Relaxed structures from a DFT study of the etch step (*CH2)(*O)2SiF + HCl(g) → (*O)2SiClF + *CH3 (HCl breaking the Si-C back bond; CH2 in place of one of the site's O neighbours) on α-cristobalite SiO2(101) with 4.9 single silanols per nm²

They can include metastable forms and reference structures, such as a clean host or a free molecule. Learned potentials proposed many of the starting structures, and made any amorphous part.

A slab (CClFH18O62Si32), relaxed in r2SCAN+rVV10 with the first 40 atoms held:
115
Lattice="12.8567 0 0 -2.0524 12.6918 0 0 0 25" pbc="T T F"
H 7.08 2.814 6
H 3.353 5.987 6
H -0.375 9.16 6
H 8.755 12.333 6
H 1.73 0.184 6.474
H 10.859 3.357 6.474
H 7.132 6.53 6.474
H 3.405 9.703 6.474
O 5.86 1.102 7.332
O 2.133 4.275 7.332
O 11.262 7.448 7.332
O 7.535 10.621 7.332
Si 6.589 2.542 7.355
Si 2.862 5.715 7.355
Si -0.866 8.888 7.355
Si 8.264 12.061 7.355
Si 2.254 0.295 7.843
O 9.267 0.518 7.774
Si 11.383 3.467 7.843
O 5.539 3.691 7.774
Si 7.656 6.64 7.843
O 1.812 6.864 7.774
Si 3.929 9.813 7.843
O 10.941 10.037 7.774
O 0 2.816 7.898
O 9.129 5.989 7.898
O 5.402 9.162 7.898
O 1.675 12.335 7.898
Si 5.232 0.017 8.345
O 2.383 1.84 8.29
Si 1.505 3.19 8.345
O 11.512 5.013 8.29
Si 10.634 6.363 8.345
O 7.785 8.186 8.29
Si 6.907 9.536 8.345
O 4.058 11.358 8.29
O 7.806 2.577 8.414
O 4.078 5.75 8.414
O 0.351 8.923 8.414
O 9.481 12.096 8.414
Si 9.103 1.715 8.86
O 10.407 2.671 8.862
Si 5.379 4.891 8.852
O 6.677 5.851 8.863
Si 1.65 8.064 8.852
O 2.953 9.02 8.865
Si 10.777 11.238 8.85
O -0.774 12.19 8.864
O 5.242 0.637 9.833
O 1.554 3.869 9.807
O 10.669 7.033 9.811
O 6.907 10.169 9.83
O 1.461 7.481 10.347
O 10.553 10.669 10.345
O 8.905 1.143 10.363
O 5.209 4.305 10.351
O 0.191 2.171 11.218
O 9.14 5.442 11.208
Si 9.984 6.82 11.248
Si 4.552 0.409 11.269
Si 0.909 3.619 11.258
O 5.493 8.524 11.309
Si 6.255 9.954 11.284
O 1.678 11.707 11.26
O 3.562 1.646 11.582
O -0.146 4.794 11.598
O 9.002 8.054 11.584
O 5.23 11.157 11.614
Si 9.467 1.419 11.87
Si 5.702 4.507 11.881
Si 1.932 7.694 11.882
Si 11.073 10.868 11.865
O 10.953 0.787 12.022
O -0.338 10.182 12.044
O 9.632 3.021 12.102
O 7.182 3.906 12.126
O 3.403 7.073 12.124
O 5.797 6.078 12.248
O 2.058 9.262 12.246
O -1.597 12.431 12.232
Si 12.493 1.128 12.33
Si 8.726 4.337 12.321
O 5.703 0.412 12.406
O 2.073 3.673 12.383
O 11.141 6.785 12.378
Si 4.947 7.439 12.383
O 7.426 10.011 12.399
Si 1.186 10.618 12.361
Si 3.363 2.763 12.74
Si -0.395 5.922 12.736
O 4.666 3.715 12.84
O 0.877 6.916 12.831
Si 8.748 9.148 12.751
Si 4.961 12.236 12.795
O 10.014 10.147 12.857
C 8.412 0.657 13.184
H 9.097 0.114 13.843
H 7.984 1.466 13.788
O -0.18 1.796 13.807
O 8.964 4.957 13.809
O 1.372 11.304 13.82
O 5.101 8.05 13.894
O 2.989 2.036 14.149
H 9.879 4.943 14.124
F 4.596 11.406 14.102
H 0.715 1.755 14.17
O -0.766 5.206 14.151
H 5.995 8.233 14.213
O 8.381 8.411 14.155
H 3.395 1.181 14.328
H -0.349 4.36 14.345
H 8.797 7.566 14.35
H 1.794 10.751 14.494
H 3.755 8.66 14.899
Cl 2.722 8.933 15.658

A slab (CClFH18O62Si32), relaxed in r2SCAN+rVV10 with the first 40 atoms held:
115
Lattice="12.8567 0 0 -2.0524 12.6918 0 0 0 25" pbc="T T F"
H 7.08 2.814 6
H 3.353 5.987 6
H -0.375 9.16 6
H 8.755 12.333 6
H 1.73 0.184 6.474
H 10.859 3.357 6.474
H 7.132 6.53 6.474
H 3.405 9.703 6.474
O 5.86 1.102 7.332
O 2.133 4.275 7.332
O 11.262 7.448 7.332
O 7.535 10.621 7.332
Si 6.589 2.542 7.355
Si 2.862 5.715 7.355
Si -0.866 8.888 7.355
Si 8.264 12.061 7.355
Si 2.254 0.295 7.843
O 9.267 0.518 7.774
Si 11.383 3.467 7.843
O 5.539 3.691 7.774
Si 7.656 6.64 7.843
O 1.812 6.864 7.774
Si 3.929 9.813 7.843
O 10.941 10.037 7.774
O 0 2.816 7.898
O 9.129 5.989 7.898
O 5.402 9.162 7.898
O 1.675 12.335 7.898
Si 5.232 0.017 8.345
O 2.383 1.84 8.29
Si 1.505 3.19 8.345
O 11.512 5.013 8.29
Si 10.634 6.363 8.345
O 7.785 8.186 8.29
Si 6.907 9.536 8.345
O 4.058 11.358 8.29
O 7.806 2.577 8.414
O 4.078 5.75 8.414
O 0.351 8.923 8.414
O 9.481 12.096 8.414
Si 5.381 4.892 8.849
Si 1.65 8.063 8.85
Si 9.099 1.714 8.857
O 10.407 2.667 8.864
O 6.679 5.852 8.862
O 2.951 9.022 8.865
Si 10.779 11.238 8.851
O -0.774 12.192 8.865
O 5.225 0.649 9.831
O 1.558 3.848 9.816
O 10.679 7.034 9.811
O 6.911 10.176 9.828
O 5.227 4.294 10.341
O 1.458 7.472 10.341
O 10.586 10.662 10.349
O 8.861 1.139 10.354
O 9.219 5.399 11.215
Si 4.564 0.428 11.281
O 0.179 2.185 11.265
Si 0.929 3.614 11.278
Si 10.021 6.802 11.258
O 5.511 8.504 11.284
Si 6.269 9.93 11.285
O 1.727 11.7 11.289
O 3.569 1.642 11.641
O -0.111 4.805 11.606
O 9.015 8.014 11.604
O 5.235 11.123 11.639
Si 9.477 1.371 11.844
O 10.956 0.714 11.892
Si 5.752 4.51 11.859
Si 1.975 7.668 11.863
Si 11.085 10.866 11.875
O 9.661 2.964 12.117
O 7.227 3.891 12.094
O 3.442 7.036 12.068
O -0.316 10.199 12.092
O 5.855 6.077 12.218
O 2.102 9.243 12.216
O -1.591 12.426 12.25
Si 12.461 1.104 12.323
Si 8.773 4.297 12.319
Si 1.223 10.584 12.348
O 5.742 0.436 12.393
O 2.098 3.671 12.395
O 11.185 6.796 12.382
Si 4.978 7.424 12.377
O 7.445 9.985 12.395
Si -0.354 5.93 12.746
Si 3.403 2.797 12.776
O 4.722 3.73 12.827
O 0.925 6.918 12.84
Si 8.765 9.122 12.759
Si 4.972 12.226 12.792
O 10.029 10.127 12.851
C 8.462 0.589 13.188
H 8.095 1.388 13.842
O 12.548 1.757 13.807
O 8.998 4.911 13.811
H 7.109 12.686 13.786
O 5.093 8.026 13.873
O 1.39 11.182 13.869
H 9.911 4.899 14.132
F 4.498 11.436 14.103
O 3.093 2.17 14.236
O -0.722 5.218 14.164
H 5.975 8.181 14.231
O 8.419 8.407 14.176
H 2.256 11.064 14.279
H -0.262 4.401 14.385
H 8.829 7.559 14.371
H 0.205 1.258 14.459
H 3.773 1.662 14.681
H 0.084 11.799 14.903
Cl -0.861 12.194 15.721

A slab (CClFH18O62Si32), relaxed in r2SCAN+rVV10 with the first 40 atoms held:
115
Lattice="12.8567 0 0 -2.0524 12.6918 0 0 0 25" pbc="T T F"
H 7.08 2.814 6
H 3.353 5.987 6
H -0.375 9.16 6
H 8.755 12.333 6
H 1.73 0.184 6.474
H 10.859 3.357 6.474
H 7.132 6.53 6.474
H 3.405 9.703 6.474
O 5.86 1.102 7.332
O 2.133 4.275 7.332
O 11.262 7.448 7.332
O 7.535 10.621 7.332
Si 6.589 2.542 7.355
Si 2.862 5.715 7.355
Si -0.866 8.888 7.355
Si 8.264 12.061 7.355
Si 2.254 0.295 7.843
O 9.267 0.518 7.774
Si 11.383 3.467 7.843
O 5.539 3.691 7.774
Si 7.656 6.64 7.843
O 1.812 6.864 7.774
Si 3.929 9.813 7.843
O 10.941 10.037 7.774
O 0 2.816 7.898
O 9.129 5.989 7.898
O 5.402 9.162 7.898
O 1.675 12.335 7.898
Si 5.232 0.017 8.345
O 2.383 1.84 8.29
Si 1.505 3.19 8.345
O 11.512 5.013 8.29
Si 10.634 6.363 8.345
O 7.785 8.186 8.29
Si 6.907 9.536 8.345
O 4.058 11.358 8.29
O 7.806 2.577 8.414
O 4.078 5.75 8.414
O 0.351 8.923 8.414
O 9.481 12.096 8.414
Si 5.381 4.892 8.848
Si 9.099 1.714 8.857
O 10.406 2.667 8.864
O 6.678 5.852 8.862
Si 1.65 8.063 8.85
O 2.951 9.023 8.865
Si 10.779 11.238 8.851
O -0.773 12.192 8.865
O 5.219 0.651 9.83
O 1.562 3.85 9.815
O 10.678 7.033 9.812
O 6.91 10.179 9.827
O 5.229 4.291 10.34
O 1.463 7.47 10.341
O 10.585 10.663 10.348
O 8.863 1.135 10.352
O 9.216 5.407 11.223
Si 4.565 0.437 11.285
O 0.174 2.189 11.256
Si 0.928 3.615 11.275
Si 10.022 6.807 11.261
O 5.506 8.516 11.284
Si 6.268 9.939 11.284
O 1.733 11.708 11.305
O 3.57 1.652 11.644
O -0.109 4.809 11.601
O 9.021 8.022 11.608
O 5.237 11.134 11.638
Si 9.481 1.371 11.841
O 10.959 0.713 11.893
Si 5.757 4.516 11.854
Si 1.979 7.67 11.864
Si 11.088 10.869 11.872
O 9.664 2.966 12.104
O 7.228 3.891 12.095
O 3.446 7.04 12.076
O -0.314 10.198 12.086
O 5.864 6.085 12.202
O 2.104 9.247 12.211
O -1.584 12.43 12.242
Si 12.465 1.106 12.317
Si 8.776 4.296 12.32
O 5.752 0.455 12.387
O 2.093 3.665 12.396
O 11.188 6.797 12.384
Si 4.984 7.429 12.376
O 7.446 9.992 12.392
Si 1.222 10.585 12.354
Si -0.35 5.931 12.744
Si 3.408 2.808 12.779
O 4.723 3.748 12.829
O 0.927 6.92 12.839
Si 8.766 9.134 12.759
Si 4.974 12.238 12.79
O 10.032 10.137 12.853
C 8.467 0.594 13.189
H 8.106 1.395 13.844
O 12.561 1.764 13.799
O 9.002 4.892 13.818
H 7.113 12.689 13.785
O 5.113 8.021 13.875
O 1.37 11.168 13.881
H 9.917 4.888 14.134
F 4.49 11.45 14.099
O 3.127 2.181 14.244
O -0.715 5.213 14.16
H 5.998 8.176 14.223
O 8.412 8.427 14.178
H 2.251 11.136 14.272
H -0.259 4.391 14.373
H 8.863 7.61 14.409
H 0.202 1.254 14.456
H 3.873 1.957 14.802
H 0.086 11.836 14.901
Cl -0.864 12.224 15.718

A slab (CClFH18O62Si32), relaxed in r2SCAN+rVV10 with the first 40 atoms held:
115
Lattice="12.8567 0 0 -2.0524 12.6918 0 0 0 25" pbc="T T F"
H 7.08 2.814 6
H 3.353 5.987 6
H -0.375 9.16 6
H 8.755 12.333 6
H 1.73 0.184 6.474
H 10.859 3.357 6.474
H 7.132 6.53 6.474
H 3.405 9.703 6.474
O 5.86 1.102 7.332
O 2.133 4.275 7.332
O 11.262 7.448 7.332
O 7.535 10.621 7.332
Si 6.589 2.542 7.355
Si 2.862 5.715 7.355
Si -0.866 8.888 7.355
Si 8.264 12.061 7.355
Si 2.254 0.295 7.843
O 9.267 0.518 7.774
Si 11.383 3.467 7.843
O 5.539 3.691 7.774
Si 7.656 6.64 7.843
O 1.812 6.864 7.774
Si 3.929 9.813 7.843
O 10.941 10.037 7.774
O 0 2.816 7.898
O 9.129 5.989 7.898
O 5.402 9.162 7.898
O 1.675 12.335 7.898
Si 5.232 0.017 8.345
O 2.383 1.84 8.29
Si 1.505 3.19 8.345
O 11.512 5.013 8.29
Si 10.634 6.363 8.345
O 7.785 8.186 8.29
Si 6.907 9.536 8.345
O 4.058 11.358 8.29
O 7.806 2.577 8.414
O 4.078 5.75 8.414
O 0.351 8.923 8.414
O 9.481 12.096 8.414
Si 10.777 11.238 8.848
Si 9.104 1.716 8.86
O 10.407 2.672 8.863
Si 5.378 4.89 8.853
O 6.678 5.85 8.862
Si 1.649 8.063 8.852
O 2.952 9.021 8.865
O -0.773 12.189 8.865
O 5.22 0.636 9.837
O 1.559 3.879 9.799
O 10.682 7.036 9.808
O 6.911 10.166 9.832
O 5.213 4.294 10.347
O 1.454 7.482 10.347
O 10.545 10.662 10.339
O 8.919 1.148 10.368
O 0.236 2.151 11.208
O 9.168 5.427 11.193
Si 10.004 6.81 11.246
Si 4.565 0.414 11.293
Si 0.926 3.612 11.25
O 5.507 8.51 11.31
Si 6.274 9.932 11.293
O 1.73 11.689 11.313
O 3.567 1.631 11.646
O -0.151 4.765 11.595
O 9.016 8.035 11.589
O 5.253 11.139 11.638
Si 9.501 1.419 11.868
Si 5.723 4.504 11.872
Si 1.95 7.665 11.878
Si 11.081 10.85 11.853
O 10.988 0.79 12.011
O -0.331 10.148 12.007
O 9.658 3.018 12.117
O 7.204 3.894 12.104
O 3.423 7.046 12.083
O 5.824 6.071 12.232
O -1.574 12.408 12.226
Si 12.532 1.114 12.323
Si 8.743 4.332 12.312
O 2.054 9.228 12.28
O 5.75 0.433 12.398
O 2.094 3.69 12.364
O 11.162 6.773 12.375
Si 4.96 7.427 12.395
O 7.451 9.993 12.403
Si 1.185 10.585 12.362
Si -0.382 5.897 12.732
Si 3.375 2.789 12.77
O 4.699 3.713 12.844
O 0.901 6.877 12.83
Si 8.769 9.126 12.76
Si 4.998 12.248 12.783
O 10.034 10.131 12.858
C 8.46 0.642 13.186
H 9.148 0.078 13.825
H 8.048 1.443 13.811
O -0.132 1.782 13.798
O 8.969 4.972 13.795
O 1.326 11.284 13.823
O 5.08 8.017 13.896
H 9.882 4.949 14.119
F 4.595 11.455 14.12
H 0.77 1.756 14.151
O 2.953 2.161 14.204
O -0.754 5.185 14.151
H 5.962 8.189 14.244
O 8.44 8.386 14.168
H -0.348 4.331 14.336
H 8.77 7.491 14.297
H 1.16 10.756 14.606
H 3.564 1.584 14.685
H 3.396 12.338 15.296
Cl 4.939 0.453 16.169

A slab (CClFH18O62Si32), relaxed in r2SCAN+rVV10 with the first 40 atoms held:
115
Lattice="12.8567 0 0 -2.0524 12.6918 0 0 0 25" pbc="T T F"
H 7.08 2.814 6
H 3.353 5.987 6
H -0.375 9.16 6
H 8.755 12.333 6
H 1.73 0.184 6.474
H 10.859 3.357 6.474
H 7.132 6.53 6.474
H 3.405 9.703 6.474
O 5.86 1.102 7.332
O 2.133 4.275 7.332
O 11.262 7.448 7.332
O 7.535 10.621 7.332
Si 6.589 2.542 7.355
Si 2.862 5.715 7.355
Si -0.866 8.888 7.355
Si 8.264 12.061 7.355
Si 2.254 0.295 7.843
O 9.267 0.518 7.774
Si 11.383 3.467 7.843
O 5.539 3.691 7.774
Si 7.656 6.64 7.843
O 1.812 6.864 7.774
Si 3.929 9.813 7.843
O 10.941 10.037 7.774
O 0 2.816 7.898
O 9.129 5.989 7.898
O 5.402 9.162 7.898
O 1.675 12.335 7.898
Si 5.232 0.017 8.345
O 2.383 1.84 8.29
Si 1.505 3.19 8.345
O 11.512 5.013 8.29
Si 10.634 6.363 8.345
O 7.785 8.186 8.29
Si 6.907 9.536 8.345
O 4.058 11.358 8.29
O 7.806 2.577 8.414
O 4.078 5.75 8.414
O 0.351 8.923 8.414
O 9.481 12.096 8.414
O 10.411 2.667 8.85
Si 5.375 4.891 8.849
Si 9.105 1.717 8.853
O 6.675 5.85 8.859
Si 1.646 8.052 8.855
O 2.946 9.021 8.869
Si 10.768 11.241 8.854
O -0.769 12.177 8.865
O 1.626 3.929 9.769
O 10.744 7.046 9.796
O 5.23 0.545 9.885
O 6.89 10.152 9.855
O 5.204 4.274 10.334
O 1.46 7.38 10.315
O 8.941 1.174 10.367
O 10.438 10.753 10.358
O 0.465 2.099 11.131
Si 1.031 3.605 11.218
O 8.999 5.665 11.16
Si 10.044 6.889 11.226
Si 4.518 0.294 11.313
Si 6.303 9.931 11.342
O 1.592 11.621 11.272
O 5.426 8.572 11.355
O -0.146 4.647 11.568
O 9.226 8.22 11.564
O 3.626 1.589 11.665
Si 9.628 1.658 11.766
O 9.796 3.28 11.759
Si 5.749 4.507 11.842
O 5.441 11.231 11.814
O 11.092 0.975 11.888
Si 1.882 7.568 11.867
O -0.493 10.111 11.931
Si 10.982 10.919 11.87
O 7.243 3.924 12.042
O 3.392 7.077 12.137
Si 8.764 4.443 12.192
O 5.801 6.083 12.169
O 1.776 9.117 12.229
Si 12.628 1.188 12.272
O 2.199 3.724 12.33
Si 1.012 10.516 12.319
O -1.552 12.447 12.278
O 11.166 6.662 12.367
Si 4.938 7.432 12.413
O 5.6 0.131 12.535
O 7.444 9.878 12.473
Si -0.401 5.755 12.719
Si 3.441 2.778 12.753
O 4.776 3.681 12.843
O 0.897 6.705 12.822
Si 8.831 9.15 12.818
O 9.954 10.302 12.954
Si 4.443 11.575 13.025
H 7.65 1.397 13.214
F 3.595 10.268 13.248
C 8.717 1.192 13.263
H 8.903 0.143 13.472
O -0.07 1.947 13.715
O 9.035 4.932 13.724
O 1.081 11.205 13.797
O 5.141 7.93 13.939
H 9.957 4.89 14.02
H 9.121 1.753 14.111
H 0.816 1.899 14.106
O -0.792 5 14.11
O 2.997 2.138 14.186
H -0.49 4.084 14.191
O 8.586 8.299 14.175
H 8.964 7.417 14.254
H 6.042 7.991 14.274
H 3.438 1.33 14.465
H 1.368 10.64 14.518
Cl 5.085 11.829 14.935

A slab (CClFH18O62Si32), relaxed in r2SCAN+rVV10 with the first 40 atoms held:
115
Lattice="12.8567 0 0 -2.0524 12.6918 0 0 0 25" pbc="T T F"
H 7.08 2.814 6
H 3.353 5.987 6
H -0.375 9.16 6
H 8.755 12.333 6
H 1.73 0.184 6.474
H 10.859 3.357 6.474
H 7.132 6.53 6.474
H 3.405 9.703 6.474
O 5.86 1.102 7.332
O 2.133 4.275 7.332
O 11.262 7.448 7.332
O 7.535 10.621 7.332
Si 6.589 2.542 7.355
Si 2.862 5.715 7.355
Si -0.866 8.888 7.355
Si 8.264 12.061 7.355
Si 2.254 0.295 7.843
O 9.267 0.518 7.774
Si 11.383 3.467 7.843
O 5.539 3.691 7.774
Si 7.656 6.64 7.843
O 1.812 6.864 7.774
Si 3.929 9.813 7.843
O 10.941 10.037 7.774
O 0 2.816 7.898
O 9.129 5.989 7.898
O 5.402 9.162 7.898
O 1.675 12.335 7.898
Si 5.232 0.017 8.345
O 2.383 1.84 8.29
Si 1.505 3.19 8.345
O 11.512 5.013 8.29
Si 10.634 6.363 8.345
O 7.785 8.186 8.29
Si 6.907 9.536 8.345
O 4.058 11.358 8.29
O 7.806 2.577 8.414
O 4.078 5.75 8.414
O 0.351 8.923 8.414
O 9.481 12.096 8.414
Si 9.1 1.716 8.849
Si 5.377 4.893 8.844
O 10.407 2.667 8.853
O 6.676 5.852 8.861
Si 1.645 8.053 8.853
O 2.948 9.019 8.868
Si 10.767 11.24 8.857
O -0.771 12.177 8.866
O 1.637 3.892 9.789
O 10.761 7.052 9.791
O 5.245 0.55 9.886
O 6.9 10.158 9.851
O 5.213 4.289 10.334
O 1.461 7.382 10.313
O 8.891 1.169 10.354
O 10.439 10.745 10.362
O 0.542 2.072 11.236
O 9.11 5.584 11.159
Si 10.105 6.85 11.235
O 1.627 11.595 11.234
Si 4.542 0.272 11.316
Si 1.106 3.578 11.269
Si 6.34 9.918 11.341
O 5.481 8.548 11.353
O 11.151 0.846 11.612
O -0.059 4.628 11.634
O 9.225 8.142 11.58
Si 9.695 1.547 11.718
O 3.66 1.563 11.701
O 9.858 3.171 11.822
Si 5.819 4.486 11.82
O 5.465 11.196 11.839
Si 1.932 7.57 11.851
O -0.45 10.076 11.868
Si 11.012 10.867 11.868
O 7.31 3.877 11.957
O 3.447 7.051 12.067
Si 8.838 4.362 12.174
O 5.88 6.058 12.197
O 1.863 9.126 12.209
Si 12.6 1.119 12.263
Si 1.042 10.496 12.294
O -1.55 12.385 12.343
O 2.291 3.689 12.363
O 11.246 6.65 12.353
Si 4.988 7.393 12.386
O 5.616 0.071 12.542
O 7.497 9.872 12.456
Si 3.54 2.757 12.798
O 4.884 3.656 12.843
Si -0.32 5.764 12.76
O 0.981 6.713 12.839
Si 8.855 9.097 12.82
O 10.026 10.194 12.961
Si 4.471 11.542 13.053
C 8.91 1.013 13.262
H 7.854 1.272 13.31
F 3.707 10.184 13.332
H 7.002 12.639 13.41
O 9.153 4.815 13.715
O 12.531 1.745 13.753
O 1.125 11.093 13.8
H -0.323 2.696 13.908
O 5.27 7.849 13.925
H 8.81 5.669 14.004
H 0.592 11.87 13.999
H 9.41 1.517 14.094
O -0.609 5.029 14.181
O 8.633 8.214 14.168
O 3.249 2.132 14.262
H 4.704 8.546 14.27
H 11.307 4.955 14.389
H 7.729 8.218 14.502
H 3.97 2.103 14.893
Cl 5.109 11.854 14.96

A slab (CClFH18O62Si32), relaxed in r2SCAN+rVV10 with the first 40 atoms held:
115
Lattice="12.8567 0 0 -2.0524 12.6918 0 0 0 25" pbc="T T F"
H 7.08 2.814 6
H 3.353 5.987 6
H -0.375 9.16 6
H 8.755 12.333 6
H 1.73 0.184 6.474
H 10.859 3.357 6.474
H 7.132 6.53 6.474
H 3.405 9.703 6.474
O 5.86 1.102 7.332
O 2.133 4.275 7.332
O 11.262 7.448 7.332
O 7.535 10.621 7.332
Si 6.589 2.542 7.355
Si 2.862 5.715 7.355
Si -0.866 8.888 7.355
Si 8.264 12.061 7.355
Si 2.254 0.295 7.843
O 9.267 0.518 7.774
Si 11.383 3.467 7.843
O 5.539 3.691 7.774
Si 7.656 6.64 7.843
O 1.812 6.864 7.774
Si 3.929 9.813 7.843
O 10.941 10.037 7.774
O 0 2.816 7.898
O 9.129 5.989 7.898
O 5.402 9.162 7.898
O 1.675 12.335 7.898
Si 5.232 0.017 8.345
O 2.383 1.84 8.29
Si 1.505 3.19 8.345
O 11.512 5.013 8.29
Si 10.634 6.363 8.345
O 7.785 8.186 8.29
Si 6.907 9.536 8.345
O 4.058 11.358 8.29
O 7.806 2.577 8.414
O 4.078 5.75 8.414
O 0.351 8.923 8.414
O 9.481 12.096 8.414
Si 5.375 4.891 8.849
Si 1.643 8.054 8.845
Si 10.77 11.24 8.845
Si 9.104 1.716 8.851
O 10.408 2.668 8.85
O 6.676 5.85 8.862
O 2.947 9.018 8.869
O -0.771 12.181 8.864
O 1.596 3.932 9.774
O 10.746 7.042 9.797
O 5.262 0.556 9.882
O 6.899 10.131 9.87
O 5.201 4.284 10.338
O 1.425 7.378 10.294
O 10.472 10.704 10.337
O 8.938 1.153 10.357
O 0.553 2.128 11.237
O 9.088 5.623 11.214
O 1.627 11.618 11.223
Si 4.558 0.283 11.309
Si 1.091 3.641 11.269
Si 10.105 6.872 11.255
O 5.505 8.53 11.411
Si 6.373 9.891 11.378
O 9.247 8.183 11.592
O 11.183 0.871 11.701
O 3.673 1.567 11.691
Si 9.723 1.573 11.724
O -0.061 4.684 11.687
O 9.869 3.198 11.768
Si 5.811 4.459 11.828
Si 1.96 7.571 11.804
Si 11.086 10.88 11.817
O 7.306 3.855 11.932
O -0.402 10.037 11.862
O 5.494 11.173 11.881
O 3.457 6.996 11.952
O 1.967 9.142 12.135
Si 12.673 1.116 12.249
Si 8.827 4.355 12.173
O 5.877 6.024 12.225
O -1.43 12.409 12.182
O 2.324 3.77 12.308
Si 1.094 10.481 12.251
O 11.254 6.695 12.366
Si 4.97 7.351 12.396
O 5.629 0.065 12.535
O 7.528 9.849 12.498
Si 3.507 2.773 12.766
Si -0.299 5.839 12.802
O 0.995 6.805 12.844
Si 8.935 9.155 12.835
O 4.881 3.619 12.854
O 10.074 10.295 12.934
Si 4.501 11.561 13.077
C 8.904 1.067 13.26
H 7.845 1.322 13.283
H 9.053 0.004 13.424
F 3.728 10.215 13.418
O 9.131 4.725 13.734
O 1.152 11.147 13.74
O -0.242 1.714 13.755
O 5.109 7.756 13.957
H 9.384 1.586 14.093
H 8.685 5.495 14.102
H 0.593 1.936 14.183
O 3.045 2.161 14.201
O 8.831 8.327 14.227
H 4.667 8.556 14.247
O -0.51 5.242 14.288
H 11.518 4.769 14.425
H 3.433 1.322 14.466
H 1.376 10.562 14.465
H 9.533 8.457 14.867
Cl 5.111 11.941 14.982

A slab (CClFH18O62Si32), relaxed in r2SCAN+rVV10 with the first 40 atoms held:
115
Lattice="12.8567 0 0 -2.0524 12.6918 0 0 0 25" pbc="T T F"
H 7.08 2.814 6
H 3.353 5.987 6
H -0.375 9.16 6
H 8.755 12.333 6
H 1.73 0.184 6.474
H 10.859 3.357 6.474
H 7.132 6.53 6.474
H 3.405 9.703 6.474
O 5.86 1.102 7.332
O 2.133 4.275 7.332
O 11.262 7.448 7.332
O 7.535 10.621 7.332
Si 6.589 2.542 7.355
Si 2.862 5.715 7.355
Si -0.866 8.888 7.355
Si 8.264 12.061 7.355
Si 2.254 0.294 7.843
O 9.266 0.518 7.774
Si 11.383 3.467 7.843
O 5.539 3.691 7.774
Si 7.656 6.64 7.843
O 1.812 6.864 7.774
Si 3.929 9.813 7.843
O 10.942 10.037 7.774
O 0 2.816 7.898
O 9.129 5.989 7.898
O 5.402 9.162 7.898
O 1.675 12.335 7.898
Si 5.232 0.017 8.345
O 2.383 1.84 8.29
Si 1.505 3.19 8.345
O 11.512 5.013 8.29
Si 10.634 6.363 8.345
O 7.785 8.186 8.29
Si 6.907 9.536 8.345
O 4.058 11.358 8.29
O 7.806 2.577 8.414
O 4.078 5.75 8.414
O 0.351 8.923 8.414
O 9.48 12.096 8.414
O 10.411 2.666 8.85
Si 5.375 4.891 8.849
Si 9.105 1.716 8.853
O 6.675 5.85 8.86
Si 1.646 8.052 8.855
O 2.946 9.021 8.87
Si 10.768 11.241 8.854
O -0.769 12.178 8.865
O 1.63 3.932 9.768
O 10.738 7.046 9.798
O 5.231 0.546 9.885
O 6.889 10.153 9.854
O 5.204 4.274 10.334
O 1.46 7.379 10.315
O 8.941 1.167 10.365
O 10.44 10.755 10.358
O 0.461 2.107 11.127
Si 1.032 3.611 11.215
O 8.996 5.673 11.176
Si 10.045 6.894 11.233
Si 4.518 0.295 11.313
Si 6.301 9.931 11.34
O 1.594 11.621 11.272
O 5.428 8.57 11.353
O -0.142 4.655 11.563
O 9.234 8.229 11.575
O 3.624 1.59 11.663
O 9.796 3.28 11.737
Si 9.63 1.659 11.76
Si 5.75 4.505 11.842
O 5.433 11.227 11.813
O 11.093 0.975 11.886
Si 1.885 7.569 11.866
O -0.491 10.116 11.935
Si 10.986 10.926 11.869
O 7.243 3.921 12.041
O 3.394 7.077 12.136
Si 8.766 4.438 12.193
O 5.803 6.081 12.171
O 1.784 9.12 12.224
Si 12.629 1.193 12.268
O 2.199 3.726 12.329
Si 1.015 10.516 12.321
O -1.544 12.455 12.271
O 11.17 6.665 12.371
Si 4.941 7.43 12.413
O 5.598 0.134 12.537
O 7.442 9.886 12.471
Si -0.396 5.758 12.72
Si 3.44 2.778 12.751
O 4.776 3.679 12.843
O 0.901 6.709 12.825
Si 8.831 9.166 12.822
O 9.953 10.32 12.953
Si 4.444 11.579 13.027
H 7.654 1.403 13.213
C 8.722 1.203 13.262
F 3.59 10.279 13.267
H 8.913 0.157 13.48
O -0.07 1.951 13.712
O 9.04 4.896 13.731
O 1.075 11.192 13.805
O 5.145 7.933 13.937
H 9.965 4.871 14.02
H 9.124 1.773 14.104
H 0.816 1.904 14.102
O -0.783 4.996 14.107
O 2.995 2.135 14.183
H -0.484 4.078 14.182
O 8.574 8.328 14.185
H 9.01 7.48 14.31
H 6.046 7.987 14.272
H 3.421 1.315 14.451
H 1.478 10.661 14.495
Cl 5.095 11.838 14.934
